Relaxed structures: P-3c1 Mg4Nb2O9(0001) on Pa-3 RuTe2(111)

3 cells of Mg4Nb2O9(0001) on 1 of RuTe2(111), with [01-10] along [10-1]; the film is strained by +2.0% and +2.0% in the plane and −1.1% along its normal. The learned potential PET-MAD placed the film on the substrate, for up to three pairs of terminations. DFT then relaxed up to 6 Å on each side of the interface, with the rest of the substrate held and the rest of the film rigid, and the same atoms of each slab alone.

The interface (36 Mg, 18 Nb, 81 O, 24 Ru and 48 Te atoms), relaxed in r2SCAN+rVV10:
207
Lattice="9.0749 0 0 -4.5375 7.8591 0 0 0 56" pbc="T T F"
Te 2.748 0.969 6.83
Te 6.856 1.879 6.835
Te 4.003 4.989 6.84
Te 0.001 5.24 7.542
Ru 0.043 2.588 8.133
Ru 4.535 2.616 8.05
Ru -2.313 6.524 8.133
Ru 2.272 6.61 8.132
Te -4.535 7.857 8.567
Te 5.633 0.664 9.443
Te 2.293 2.647 9.435
Te 5.686 4.546 9.436
Te 2.266 5.306 10.345
Te -1.074 3.244 10.351
Te -1.191 7.167 10.351
Te 0 0.002 11.355
Ru 2.269 1.31 11.748
Ru 6.806 1.31 11.748
Ru 0 5.239 11.748
Ru 4.537 5.239 11.748
Te 4.537 2.62 12.191
Te 1.151 3.284 13.131
Te -2.269 5.22 13.131
Te 1.118 7.214 13.131
Te 2.269 0.019 14.07
Te 7.924 1.955 14.07
Te 3.42 5.885 14.07
Te 4.537 2.62 15.01
Ru 0 0 15.453
Ru 4.537 0 15.453
Ru -2.269 3.93 15.453
Ru 2.269 3.93 15.453
Te 0 5.239 15.896
Te 1.118 1.974 16.835
Te -3.386 5.904 16.835
Te 2.269 7.84 16.835
Te 3.42 0.645 17.775
Te 6.806 2.639 17.775
Te 3.386 4.575 17.775
Te 0 5.239 18.715
Ru 0 2.62 19.158
Ru 4.537 2.62 19.158
Ru -2.269 6.549 19.158
Ru 2.269 6.549 19.158
Te 0 0 19.601
Te 5.688 0.665 20.54
Te 2.269 2.6 20.54
Te 5.655 4.594 20.54
Te -1.118 3.265 21.48
Te 2.269 5.259 21.48
Te -1.151 7.195 21.48
Te 0 0 22.42
Ru 2.257 1.308 22.861
Ru 6.815 1.302 22.857
Ru 0.001 5.239 22.884
Ru 4.543 5.248 22.857
Te 4.538 2.621 23.222
Te 1.215 3.325 24.274
Te -2.262 5.144 24.271
Te 1.045 7.253 24.269
Te -1.081 1.946 25.166
Te 3.387 5.945 25.155
Te -2.316 7.822 25.17
Te 4.535 2.623 25.995
Ru 4.457 0.104 26.5
Ru 6.767 3.817 26.498
Ru 2.391 3.958 26.5
Ru 4.529 7.842 26.649
Te 0.005 5.244 27.142
Te 6.729 0.861 27.73
Te 1.917 1.599 27.738
Te 4.978 5.396 27.726
Mg -4.526 7.857 29.853
Mg 0.014 5.235 29.967
O 2.934 1.7 30.536
O 6.151 1.673 30.54
O 0.032 1.827 30.471
O -1.586 4.333 30.54
O 1.596 4.301 30.539
O 4.566 4.474 30.538
O -2.95 6.924 30.465
O 2.955 6.957 30.467
O 0.032 7.071 30.542
Mg 4.55 2.616 31.169
Nb -1.472 2.614 31.257
Nb 3.027 5.262 31.256
Nb -1.516 7.832 31.255
Mg 1.52 2.609 31.827
Mg -3.015 5.244 31.827
Mg 1.535 7.854 31.829
O 4.374 0.872 32.717
O 6.15 3.336 32.718
O 3.128 3.641 32.717
O 1.729 0.749 32.796
O 7.579 1.105 32.798
O -0.214 3.372 32.792
O 1.742 5.971 32.791
O 4.346 5.994 32.797
O -1.488 6.364 32.791
Mg 0.013 5.236 33.614
Mg -4.524 7.856 33.582
Mg 4.551 2.616 33.795
Nb -1.485 2.602 34.27
Nb 3.044 5.255 34.27
Nb -1.517 7.851 34.269
O -0.066 1.629 35.077
O 3.177 1.731 35.076
O 6.004 1.869 35.075
O 4.472 4.248 35.077
O -1.36 4.351 35.076
O 1.467 4.488 35.075
O -0.066 6.868 35.077
O 3.177 6.97 35.076
O -3.071 7.108 35.075
Mg 1.526 2.617 35.998
Mg -3.011 5.236 35.998
Mg 1.526 7.856 35.998
Mg 4.552 2.616 36.48
Mg 0.014 5.236 36.48
Mg -4.523 7.856 36.48
O 4.611 0.745 37.403
O 7.438 0.88 37.403
O 1.606 0.984 37.402
O 0.074 3.365 37.403
O 2.9 3.5 37.403
O 6.144 3.603 37.402
O 4.611 5.985 37.403
O -1.637 6.12 37.403
O 1.606 6.223 37.402
Nb -1.498 2.616 38.18
Nb 3.039 5.236 38.18
Nb -1.498 7.855 38.18
Mg 1.527 2.618 38.896
Mg -3.011 5.237 38.896
Mg 1.527 7.857 38.896
O 3.035 1.497 39.689
O -0.196 1.869 39.686
O 6.278 1.863 39.688
O -1.502 4.117 39.689
O 1.74 4.483 39.688
O 4.341 4.489 39.686
O 3.035 6.737 39.689
O -2.797 7.103 39.688
O -0.196 7.108 39.686
Mg 4.553 2.617 40.477
Mg 0.015 5.237 40.477
Mg -4.522 7.856 40.477
Nb -1.497 2.618 41.194
Nb 3.04 5.238 41.194
Nb -1.497 7.858 41.194
O 1.468 0.744 41.973
O 7.716 0.882 41.971
O 4.474 0.985 41.972
O 6.006 3.364 41.973
O 3.178 3.502 41.971
O -0.064 3.604 41.972
O 1.468 5.983 41.973
O -1.359 6.121 41.971
O 4.474 6.224 41.972
Mg 1.527 2.618 42.894
Mg -3.011 5.237 42.894
Mg 1.527 7.857 42.894
Mg 4.553 2.617 43.376
Mg 0.015 5.237 43.376
Mg -4.522 7.856 43.376
O 6.141 1.629 44.302
O 2.902 1.732 44.297
O 0.075 1.868 44.299
O 1.604 4.249 44.302
O -1.636 4.352 44.297
O 4.612 4.488 44.299
O -2.934 6.868 44.302
O 2.902 6.972 44.297
O 0.074 7.107 44.299
Nb -1.497 2.618 45.091
Nb 3.04 5.238 45.091
Nb -1.497 7.857 45.091
Mg 1.525 2.618 45.74
Mg -3.012 5.237 45.74
Mg 1.525 7.857 45.74
O 4.358 0.745 46.594
O 1.728 0.77 46.596
O 7.561 1.097 46.599
O -0.179 3.365 46.594
O 6.266 3.389 46.596
O 3.024 3.717 46.599
O 1.728 6.009 46.596
O 4.358 5.984 46.594
O -1.514 6.337 46.599
Mg 4.549 2.618 47.513
Mg 0.012 5.237 47.513
Mg -4.526 7.857 47.513
Nb -1.501 2.617 48.096
Nb 3.037 5.236 48.096
Nb -1.501 7.856 48.096
O -0.087 1.661 48.874
O 3.161 1.701 48.873
O 6.037 1.872 48.873
O -1.376 4.32 48.873
O 4.45 4.281 48.874
O 1.499 4.492 48.873
O -0.087 6.9 48.874
O 3.161 6.94 48.873
O -3.038 7.112 48.873
Mg 1.524 2.617 49.129
Mg -3.013 5.237 49.129
Mg 1.524 7.856 49.129

The strained slab of P-3c1 Mg4Nb2O9(0001) alone (36 Mg, 18 Nb and 81 O atoms), relaxed in r2SCAN+rVV10:
135
Lattice="9.0749 0 0 -4.5375 7.8591 0 0 0 32" pbc="T T F"
Mg -4.516 7.853 6.523
Mg 0.022 5.233 6.557
O 0.043 1.853 6.846
O -2.916 6.905 6.846
O 2.939 6.941 6.846
O 2.935 1.7 6.907
O 6.163 1.663 6.908
O -1.598 4.325 6.877
O 1.618 4.284 6.877
O 4.58 4.477 6.907
O 0.045 7.09 6.878
Mg 4.559 2.614 7.46
Nb -1.491 2.606 7.613
Nb 3.053 5.237 7.613
Nb -1.497 7.856 7.613
Mg 1.521 2.608 8.188
Mg -3.001 5.247 8.188
Mg 1.546 7.844 8.188
O 4.38 0.858 9.088
O 6.17 3.336 9.088
O 3.129 3.648 9.088
O 1.724 0.74 9.154
O 7.6 1.096 9.155
O -0.208 3.386 9.151
O 1.737 5.959 9.151
O 4.354 6.007 9.154
O -1.464 6.356 9.151
Mg 0.022 5.234 10.002
Mg -4.515 7.854 9.981
Mg 4.56 2.615 10.144
Nb -1.476 2.605 10.627
Nb 3.05 5.252 10.626
Nb -1.505 7.848 10.626
O -0.057 1.628 11.44
O 3.186 1.73 11.439
O 6.013 1.868 11.438
O 4.48 4.247 11.44
O -1.352 4.35 11.439
O 1.475 4.487 11.438
O -0.057 6.867 11.44
O 3.186 6.969 11.439
O -3.062 7.107 11.438
Mg 1.535 2.616 12.361
Mg -3.002 5.235 12.361
Mg 1.535 7.855 12.361
Mg 4.561 2.615 12.843
Mg 0.023 5.235 12.843
Mg -4.514 7.855 12.843
O 4.62 0.744 13.766
O 7.447 0.879 13.767
O 1.615 0.983 13.765
O 0.083 3.364 13.766
O 2.909 3.499 13.767
O 6.152 3.603 13.765
O 4.62 5.984 13.766
O -1.628 6.119 13.767
O 1.615 6.222 13.765
Nb -1.49 2.615 14.543
Nb 3.048 5.235 14.543
Nb -1.49 7.854 14.543
Mg 1.536 2.617 15.259
Mg -3.002 5.236 15.259
Mg 1.536 7.856 15.259
O -0.187 1.868 16.049
O 4.35 4.488 16.049
O -0.187 7.107 16.049
O 3.044 1.496 16.052
O 6.286 1.862 16.051
O -1.493 4.116 16.052
O 1.749 4.482 16.051
O 3.044 6.736 16.052
O -2.789 7.102 16.051
Mg 4.561 2.616 16.84
Mg 0.024 5.236 16.84
Mg -4.514 7.856 16.84
Nb -1.489 2.617 17.557
Nb 3.049 5.237 17.557
Nb -1.489 7.857 17.557
O 1.477 0.743 18.336
O 7.724 0.881 18.334
O 4.483 0.984 18.336
O 6.014 3.362 18.336
O 3.187 3.501 18.334
O -0.055 3.603 18.336
O 1.477 5.982 18.336
O -1.351 6.12 18.334
O 4.483 6.223 18.336
Mg 1.535 2.617 19.257
Mg -3.002 5.236 19.257
Mg 1.535 7.856 19.257
Mg 4.561 2.616 19.739
Mg 0.024 5.236 19.739
Mg -4.513 7.855 19.739
O 6.15 1.628 20.665
O 2.91 1.731 20.66
O 0.083 1.867 20.662
O 1.612 4.248 20.665
O -1.627 4.351 20.66
O 4.621 4.487 20.662
O -2.925 6.867 20.665
O 2.91 6.971 20.66
O 0.083 7.106 20.662
Nb -1.489 2.617 21.454
Nb 3.049 5.237 21.454
Nb -1.489 7.856 21.454
Mg 1.534 2.617 22.103
Mg -3.004 5.236 22.103
Mg 1.534 7.856 22.103
O 4.367 0.744 22.957
O 1.737 0.769 22.959
O 7.57 1.096 22.962
O -0.171 3.364 22.957
O 6.274 3.389 22.959
O 3.032 3.716 22.962
O 1.737 6.008 22.959
O 4.367 5.983 22.957
O -1.505 6.336 22.962
Mg 4.558 2.617 23.876
Mg 0.02 5.237 23.876
Mg -4.517 7.856 23.876
Nb -1.492 2.616 24.46
Nb 3.045 5.235 24.46
Nb -1.492 7.855 24.46
O -0.078 1.66 25.237
O 3.17 1.7 25.236
O 6.045 1.871 25.236
O -1.368 4.319 25.236
O 4.459 4.28 25.237
O 1.508 4.491 25.236
O -0.078 6.899 25.237
O 3.17 6.939 25.236
O -3.029 7.111 25.236
Mg 1.533 2.616 25.492
Mg -3.004 5.236 25.492
Mg 1.533 7.856 25.492

The interface (36 Mg, 18 Nb, 81 O, 24 Ru and 48 Te atoms), relaxed in r2SCAN+rVV10:
207
Lattice="9.0749 0 0 -4.5375 7.8591 0 0 0 57.6" pbc="T T F"
Te 5.974 0.537 7.299
Te 3.188 0.649 7.731
Te 3.909 4.908 7.93
Te -0.008 5.193 8.702
Ru 4.409 2.576 9.191
Ru -2.262 6.506 9.228
Ru 2.209 6.644 9.169
Ru 0.085 2.693 9.354
Te 0.005 0.081 9.531
Te 5.649 4.543 10.528
Te 5.65 0.698 10.595
Te 2.282 2.634 10.577
Te -1.097 3.257 11.526
Te 2.275 5.318 11.48
Te -1.184 7.161 11.47
Te 4.536 7.851 12.411
Ru 2.269 1.31 12.878
Ru 6.806 1.31 12.878
Ru 0 5.239 12.878
Ru 4.537 5.239 12.878
Te 4.537 2.62 13.321
Te 1.151 3.284 14.261
Te -2.269 5.22 14.261
Te 1.118 7.214 14.261
Te 2.269 0.019 15.2
Te 7.924 1.955 15.2
Te 3.42 5.885 15.2
Te 4.537 2.62 16.14
Ru 0 0 16.583
Ru 4.537 0 16.583
Ru -2.269 3.93 16.583
Ru 2.269 3.93 16.583
Te 0 5.239 17.026
Te 1.118 1.974 17.965
Te -3.386 5.904 17.965
Te 2.269 7.84 17.965
Te 3.42 0.645 18.905
Te 6.806 2.639 18.905
Te 3.386 4.575 18.905
Te 0 5.239 19.845
Ru 0 2.62 20.288
Ru 4.537 2.62 20.288
Ru -2.269 6.549 20.288
Ru 2.269 6.549 20.288
Te 0 0 20.73
Te 5.688 0.665 21.67
Te 2.269 2.6 21.67
Te 5.655 4.594 21.67
Te -1.118 3.265 22.61
Te 2.269 5.259 22.61
Te -1.151 7.195 22.61
Te 0 0 23.55
Ru 2.257 1.308 23.99
Ru 6.814 1.302 23.986
Ru 0.001 5.239 24.013
Ru 4.543 5.248 23.986
Te 4.538 2.621 24.352
Te 1.213 3.325 25.403
Te -2.262 5.145 25.4
Te 1.044 7.253 25.398
Te -1.083 1.948 26.295
Te 3.385 5.944 26.284
Te -2.318 7.822 26.299
Te 4.532 2.624 27.125
Ru 4.455 0.104 27.626
Ru 6.764 3.817 27.626
Ru 2.389 3.958 27.628
Ru 4.525 7.843 27.772
Te 0.003 5.244 28.272
Te 6.727 0.856 28.856
Te 1.908 1.598 28.865
Te 4.976 5.401 28.853
Mg 9.041 0 30.976
Mg -0.033 5.235 31.092
O -0.016 1.825 31.607
O -2.998 6.925 31.6
O 2.911 6.959 31.6
O 2.885 1.7 31.672
O 6.103 1.674 31.677
O -1.633 4.334 31.672
O 1.548 4.303 31.674
O 4.519 4.473 31.675
O -0.017 7.07 31.676
Mg 4.501 2.616 32.3
Nb 7.555 2.614 32.388
Nb 2.98 5.263 32.387
Nb -1.564 7.831 32.388
Mg 1.471 2.61 32.959
Mg 6.012 5.245 32.959
Mg 1.487 7.855 32.959
O 1.68 0.75 33.93
O 4.325 0.871 33.852
O 7.529 1.106 33.932
O 6.103 3.338 33.853
O -0.262 3.373 33.925
O 3.079 3.642 33.853
O 1.693 5.973 33.924
O 4.298 5.994 33.931
O -1.537 6.365 33.925
Mg -0.035 5.237 34.746
Mg 4.502 7.856 34.714
Mg 4.502 2.617 34.928
Nb 7.541 2.603 35.4
Nb 2.995 5.256 35.4
Nb -1.567 7.852 35.401
O -0.115 1.63 36.21
O 3.128 1.732 36.21
O 5.955 1.87 36.208
O 4.423 4.25 36.21
O -1.41 4.352 36.21
O 1.417 4.489 36.208
O -0.115 6.869 36.21
O 3.128 6.971 36.21
O -3.12 7.109 36.208
Mg 1.477 2.618 37.131
Mg 6.015 5.237 37.131
Mg 1.477 7.857 37.131
Mg 4.503 2.617 37.614
Mg -0.035 5.237 37.614
Mg 4.503 7.857 37.614
O 4.562 0.746 38.536
O 7.389 0.881 38.537
O 1.557 0.985 38.535
O 0.025 3.366 38.536
O 2.851 3.501 38.537
O 6.095 3.604 38.535
O 4.562 5.986 38.536
O -1.686 6.121 38.537
O 1.557 6.224 38.535
Nb 7.527 2.617 39.313
Nb 2.99 5.237 39.313
Nb -1.547 7.856 39.313
Mg 1.478 2.619 40.029
Mg 6.015 5.238 40.029
Mg 1.478 7.858 40.029
O 2.986 1.498 40.823
O -0.245 1.87 40.82
O 6.229 1.864 40.822
O -1.551 4.118 40.823
O 1.691 4.484 40.822
O 4.292 4.49 40.82
O 2.986 6.738 40.823
O -2.846 7.104 40.822
O -0.245 7.109 40.82
Mg 4.503 2.618 41.61
Mg -0.034 5.238 41.61
Mg 4.503 7.857 41.61
Nb 2.991 -0.001 42.328
Nb 7.529 2.619 42.328
Nb 2.991 5.239 42.328
O 1.419 0.745 43.106
O 7.667 0.883 43.104
O 4.425 0.986 43.106
O 5.957 3.365 43.106
O 3.129 3.502 43.104
O -0.113 3.606 43.106
O 1.419 5.984 43.106
O -1.408 6.122 43.104
O 4.425 6.225 43.106
Mg 1.478 2.619 44.028
Mg 6.015 5.239 44.028
Mg 1.478 7.858 44.028
Mg 4.504 2.618 44.509
Mg -0.034 5.238 44.509
Mg 4.504 7.857 44.509
O 6.092 1.63 45.436
O 2.853 1.733 45.43
O 0.025 1.869 45.432
O 1.555 4.25 45.436
O -1.685 4.353 45.43
O 4.563 4.489 45.432
O -2.983 6.869 45.436
O 2.852 6.973 45.43
O 0.025 7.108 45.432
Nb 2.991 -0.001 46.225
Nb 7.529 2.619 46.225
Nb 2.991 5.239 46.225
Mg 1.476 2.619 46.874
Mg 6.013 5.238 46.874
Mg 1.476 7.858 46.874
O 4.309 0.746 47.728
O 1.679 0.771 47.729
O 7.512 1.098 47.732
O -0.228 3.366 47.728
O 6.216 3.391 47.729
O 2.974 3.718 47.732
O 1.679 6.01 47.729
O 4.309 5.985 47.728
O -1.563 6.338 47.732
Mg 4.5 2.619 48.647
Mg -0.037 5.239 48.647
Mg 4.5 7.858 48.647
Nb 7.525 2.618 49.23
Nb 2.988 5.237 49.23
Nb -1.55 7.857 49.23
O -0.136 1.662 50.008
O 3.112 1.702 50.006
O 5.988 1.873 50.007
O -1.425 4.321 50.006
O 4.401 4.282 50.008
O 1.45 4.493 50.007
O -0.136 6.901 50.008
O 3.112 6.941 50.006
O -3.087 7.113 50.007
Mg 1.475 2.618 50.262
Mg 6.013 5.238 50.262
Mg 1.475 7.857 50.262
